Relaxed crystal structures

(C16H17ONSe)(C16H17O2N) (P1), relaxed in r2SCAN+D4:
{"group": "P1", "cell": {"a": 9.597, "b": 7.226, "c": 9.806, "alpha": 90.88, "beta": 110.65, "gamma": 90.24}, "sites": [["C", "1a", 0.9995, 0, 0.0201], ["C", "1a", 1.0396, 0.5117, 0.9657], ["C", "1a", 0.0885, 0.3284, 0.4226], ["C", "1a", 0.9382, 0.8216, 0.5475], ["C", "1a", 0.1126, 0.5504, 0.2295], ["C", "1a", 0.9241, 0.028, 0.7533], ["C", "1a", 0.1596, 0.3669, 0.3111], ["C", "1a", 0.8631, 0.8531, 0.6569], ["C", "1a", 0.1586, -0.0001, 0.0232], ["C", "1a", 0.077, 0.472, 0.8324], ["C", "1a", 0.192, 0.2484, 0.5614], ["C", "1a", 0.8415, 0.7969, 0.3908], ["C", "1a", 0.2374, 0.6455, 0.355], ["C", "1a", 0.8061, 0.1388, 0.6353], ["C", "1a", 0.3054, 0.5149, 0.1243], ["C", "1a", 0.7346, 0.9938, 0.8605], ["C", "1a", 0.3195, 0.4554, 0.3785], ["C", "1a", 0.7121, 0.9558, 0.5993], ["C", "1a", 0.3271, 0.3777, 0.6305], ["C", "1a", 0.7011, 0.9153, 0.3411], ["C", "1a", 0.3754, 0.5564, 0.0258], ["C", "1a", 0.6719, 0.015, 0.968], ["C", "1a", 0.3915, 0.4521, 0.2645], ["C", "1a", 0.6427, 0.9489, 0.7155], ["C", "1a", 0.4161, 0.397, 0.5298], ["C", "1a", 0.614, 0.9081, 0.4446], ["C", "1a", 0.4304, 0.9291, 0.794], ["C", "1a", 0.6063, 0.4357, 0.1891], ["C", "1a", 0.5245, 0.515, 0.0578], ["C", "1a", 0.5202, 0.9831, 0.9337], ["C", "1a", 0.4925, 0.9142, 0.6856], ["C", "1a", 0.5402, 0.4104, 0.2933], ["H", "1a", 0.0401, 0.0639, 0.7788], ["H", "1a", 0.9988, 0.5967, 0.201], ["H", "1a", 0.131, 0.2233, 0.6342], ["H", "1a", 0.9081, 0.8171, 0.3222], ["H", "1a", 0.1475, 0.2403, 0.2452], ["H", "1a", 0.8637, 0.7244, 0.7149], ["H", "1a", 0.1762, 0.8986, 0.9475], ["H", "1a", 0.1723, 0.3806, 0.8543], ["H", "1a", 0.1951, 0.681, 0.4416], ["H", "1a", 0.849, 0.1762, 0.55], ["H", "1a", 0.1927, 0.135, 0.9969], ["H", "1a", 0.1045, 0.5983, 0.787], ["H", "1a", 0.2309, 0.1147, 0.5355], ["H", "1a", 0.8087, 0.65, 0.38], ["H", "1a", 0.2295, 0.9664, 0.1334], ["H", "1a", 0.9804, 0.4105, 0.7492], ["H", "1a", 0.2943, 0.7641, 0.3305], ["H", "1a", 0.7588, 0.2589, 0.6712], ["H", "1a", 0.3167, 0.6235, 0.9247], ["H", "1a", 0.7415, 0.0558, 0.0768], ["H", "1a", 0.2892, 0.5133, 0.6537], ["H", "1a", 0.7318, 0.0584, 0.3291], ["H", "1a", 0.3124, 0.9023, 0.7665], ["H", "1a", 0.7221, 0.4014, 0.2131], ["H", "1a", 0.3978, 0.3216, 0.7344], ["H", "1a", 0.6305, 0.8662, 0.233], ["H", "1a", 0.4219, 0.877, 0.5754], ["H", "1a", 0.607, 0.3611, 0.4], ["H", "1a", 0.466, 0.2629, 0.5227], ["H", "1a", 0.5684, 0.7682, 0.4417], ["H", "1a", 0.4731, 1.0013, 0.0184], ["H", "1a", 0.5763, 0.5485, 0.9795], ["H", "1a", 0.5084, 0.4953, 0.577], ["H", "1a", 0.519, 0.0015, 0.4069], ["Se", "1a", 0.8432, 0.5144, 0.9436], ["O", "1a", 0.9754, 0.9841, 0.1339], ["O", "1a", 0.0738, 0.8086, 0.5899], ["O", "1a", 0.9583, 0.3606, 0.4012], ["N", "1a", 0.1502, 0.5399, 0.096], ["N", "1a", 0.8886, 0.019, 0.8863]]}

(C16H17ONSe)(C16H17O2N) (P1), relaxed in r2SCAN+D4:
{"group": "P1", "cell": {"a": 9.626, "b": 7.067, "c": 9.971, "alpha": 90.31, "beta": 108.11, "gamma": 89.29}, "sites": [["C", "1a", 0.9994, 0.992, 0.018], ["C", "1a", 0.0796, 0.4752, 0.9883], ["C", "1a", 0.1218, 0.2803, 0.4329], ["C", "1a", 0.9601, 0.7744, 0.5707], ["C", "1a", 0.1452, 0.5087, 0.243], ["C", "1a", 0.934, -0.0007, 0.7633], ["C", "1a", 0.1975, 0.3227, 0.3249], ["C", "1a", 0.8823, 0.8167, 0.677], ["C", "1a", 0.9641, 0.954, 0.1516], ["C", "1a", 0.1188, 0.4324, 0.8576], ["C", "1a", 0.2198, 0.2173, 0.574], ["C", "1a", 0.8646, 0.7197, 0.4264], ["C", "1a", 0.2611, 0.6117, 0.3611], ["C", "1a", 0.8208, 0.1076, 0.6442], ["C", "1a", 0.3391, 0.4783, 0.1372], ["C", "1a", 0.7372, 0.9712, 0.8651], ["C", "1a", 0.349, 0.4204, 0.3866], ["C", "1a", 0.7317, 0.9196, 0.6153], ["C", "1a", 0.3491, 0.3508, 0.6336], ["C", "1a", 0.7349, 0.856, 0.3681], ["C", "1a", 0.4092, 0.521, 0.0386], ["C", "1a", 0.6636, 0.0074, 0.9631], ["C", "1a", 0.4231, 0.4184, 0.2738], ["C", "1a", 0.6553, 0.9159, 0.7266], ["C", "1a", 0.441, 0.3647, 0.534], ["C", "1a", 0.6415, 0.8679, 0.4666], ["C", "1a", 0.4379, 0.8971, 0.7998], ["C", "1a", 0.6382, 0.4071, 0.1966], ["C", "1a", 0.5575, 0.4837, 0.068], ["C", "1a", 0.5155, 0.9687, 0.931], ["C", "1a", 0.5082, 0.8758, 0.6977], ["C", "1a", 0.5708, 0.3797, 0.2999], ["H", "1a", 0.0488, 0.0341, 0.7934], ["H", "1a", 1.0308, 0.5481, 0.2165], ["H", "1a", 0.1552, 0.1993, 0.6452], ["H", "1a", 0.9311, 0.7045, 0.3565], ["H", "1a", 0.1953, 0.1959, 0.2606], ["H", "1a", 0.8821, 0.6876, 0.7379], ["H", "1a", 0.879, 0.849, 0.1371], ["H", "1a", 0.2109, 0.3335, 0.8786], ["H", "1a", 0.2159, 0.6467, 0.446], ["H", "1a", 0.8672, 0.1406, 0.5603], ["H", "1a", 0.9302, 0.0844, 0.1924], ["H", "1a", 0.147, 0.561, 0.8119], ["H", "1a", 0.2628, 0.0771, 0.5588], ["H", "1a", 0.8223, 0.579, 0.4368], ["H", "1a", 0.0645, 0.9036, 0.2285], ["H", "1a", 1.0241, 0.3724, 0.78], ["H", "1a", 0.3133, 0.7346, 0.3327], ["H", "1a", 0.7694, 0.2327, 0.6738], ["H", "1a", 0.3511, 0.5876, 0.94], ["H", "1a", 0.719, 0.0699, 0.0639], ["H", "1a", 0.3086, 0.4907, 0.6519], ["H", "1a", 0.7748, -0.004, 0.3532], ["H", "1a", 0.3227, 0.8659, 0.774], ["H", "1a", 0.7538, 0.3773, 0.2191], ["H", "1a", 0.4167, 0.2974, 0.7359], ["H", "1a", 0.6689, 0.8065, 0.2642], ["H", "1a", 0.4461, 0.8299, 0.5925], ["H", "1a", 0.6354, 0.331, 0.4036], ["H", "1a", 0.4926, 0.2267, 0.5303], ["H", "1a", 0.5915, 0.7298, 0.4678], ["H", "1a", 0.461, -0.003, 0.0092], ["H", "1a", 0.6093, 0.5182, 0.9894], ["H", "1a", 0.5296, 0.4652, 0.5759], ["H", "1a", 0.5518, -0.0305, 0.4256], ["Se", "1a", 0.8848, 0.4835, 0.9707], ["O", "1a", 0.127, 1.016, 0.0225], ["O", "1a", 0.0932, 0.7786, 0.6027], ["O", "1a", 0.9894, 0.2929, 0.4041], ["N", "1a", 0.1855, 0.501, 0.1123], ["N", "1a", 0.8887, -0.0034, 0.8906]]}
